Relaxed structures: P6/mmm YSi2(11-20) on Pnma SnSe(100)

2 cells of YSi2(11-20) on 3 of SnSe(100), with [0001] along [010]; the film is strained by +3.4% and −1.9% in the plane and +0.4% along its normal. The learned potential PET-MAD placed the film on the substrate, for up to three pairs of terminations. DFT then relaxed up to 6 Å on each side of the interface, with the rest of the substrate held and the rest of the film rigid, and the same atoms of each slab alone.

The interface (24 Se, 24 Si, 24 Sn and 12 Y atoms), relaxed in r2SCAN+rVV10:
84
Lattice="4.1122 0 0 0 13.8242 0 0 0 48" pbc="T T F"
Sn 3.068 4.126 7.318
Sn 3.068 8.734 7.318
Sn 3.068 13.342 7.318
Se 1.012 2.27 7.623
Se 1.012 6.878 7.623
Se 1.012 11.486 7.623
Se 3.067 4.575 10.02
Se 3.067 9.184 10.02
Se 3.067 13.792 10.02
Sn 1.01 1.81 10.322
Sn 1.01 6.418 10.322
Sn 1.01 11.026 10.322
Sn 3.084 2.869 13.082
Sn 3.084 7.477 13.082
Sn 3.084 12.085 13.082
Se 1.028 0.089 13.417
Se 1.028 4.697 13.417
Se 1.028 9.305 13.417
Se 3.084 2.393 15.806
Se 3.084 7.001 15.806
Se 3.084 11.609 15.806
Sn 1.028 0.565 16.142
Sn 1.028 5.173 16.142
Sn 1.028 9.781 16.142
Sn 3.084 4.043 18.825
Sn 3.084 8.651 18.825
Sn 3.084 13.259 18.825
Se 1.028 2.216 19.16
Se 1.028 6.824 19.16
Se 1.028 11.432 19.16
Se 3.084 4.519 21.549
Se 3.084 9.128 21.549
Se 3.084 13.736 21.549
Sn 1.028 1.739 21.885
Sn 1.028 6.347 21.885
Sn 1.028 10.955 21.885
Sn 3.09 12.147 24.499
Sn 3.091 7.547 24.566
Sn 3.091 2.851 24.727
Se 1.034 0.161 24.794
Se 1.034 4.683 24.928
Se 1.034 9.373 24.85
Se 3.094 7.185 27.331
Se 3.093 11.693 27.27
Sn 1.035 0.395 27.636
Se 3.091 2.323 27.642
Sn 1.039 5.338 27.633
Sn 1.037 9.854 27.586
Si 1.024 0.004 30.49
Si 1.025 4.541 30.483
Si 1.023 6.917 30.506
Si 1.024 11.451 30.481
Y 3.082 2.31 30.671
Y 3.08 9.151 30.69
Si 1.024 10.363 32.544
Si 1.026 1.114 32.559
Si 1.024 3.451 32.576
Y 3.08 5.727 32.554
Si 1.026 8.027 32.562
Y 3.08 12.651 32.572
Y 3.082 2.276 34.608
Si 1.025 4.587 34.588
Si 1.022 6.881 34.578
Y 3.081 9.196 34.601
Si 1.025 11.503 34.571
Si 1.022 13.794 34.574
Si 1.03 1.132 36.582
Si 1.024 3.431 36.586
Y 3.078 5.737 36.56
Si 1.03 8.044 36.582
Si 1.024 10.344 36.586
Y 3.078 12.649 36.56
Si 1.019 0.011 38.605
Si 1.017 4.557 38.608
Si 1.019 6.923 38.605
Si 1.017 11.469 38.608
Y 3.076 2.284 38.654
Y 3.076 9.196 38.654
Y 3.073 5.744 40.393
Y 3.073 12.656 40.393
Si 1.02 1.072 40.697
Si 1.025 3.499 40.701
Si 1.02 7.984 40.697
Si 1.025 10.411 40.701

The strained slab of P6/mmm YSi2(11-20) alone (24 Si and 12 Y atoms), relaxed in r2SCAN+rVV10:
36
Lattice="4.1122 0 0 0 13.8242 0 0 0 24" pbc="T T F"
Si 1.021 0.036 6.889
Si 1.024 4.553 6.888
Si 1.021 6.948 6.889
Si 1.024 11.465 6.888
Y 3.079 2.292 7.191
Y 3.079 9.205 7.191
Si 1.025 1.116 8.98
Si 1.022 3.469 8.978
Y 3.078 5.747 8.993
Si 1.024 8.028 8.98
Si 1.022 10.38 8.978
Y 3.078 12.659 8.993
Y 3.081 2.287 11.028
Si 1.024 4.597 10.998
Si 1.019 6.886 10.994
Y 3.081 9.199 11.028
Si 1.023 11.509 10.998
Si 1.02 13.799 10.994
Si 1.03 1.134 13.001
Si 1.024 3.434 13.005
Y 3.078 5.74 12.979
Si 1.03 8.046 13.001
Si 1.024 10.346 13.005
Y 3.078 12.652 12.979
Si 1.018 0.013 15.023
Si 1.017 4.559 15.027
Si 1.018 6.925 15.023
Si 1.017 11.471 15.027
Y 3.076 2.286 15.073
Y 3.076 9.198 15.073
Y 3.073 5.747 16.812
Y 3.073 12.659 16.812
Si 1.02 1.074 17.116
Si 1.025 3.502 17.119
Si 1.02 7.986 17.116
Si 1.025 10.414 17.119
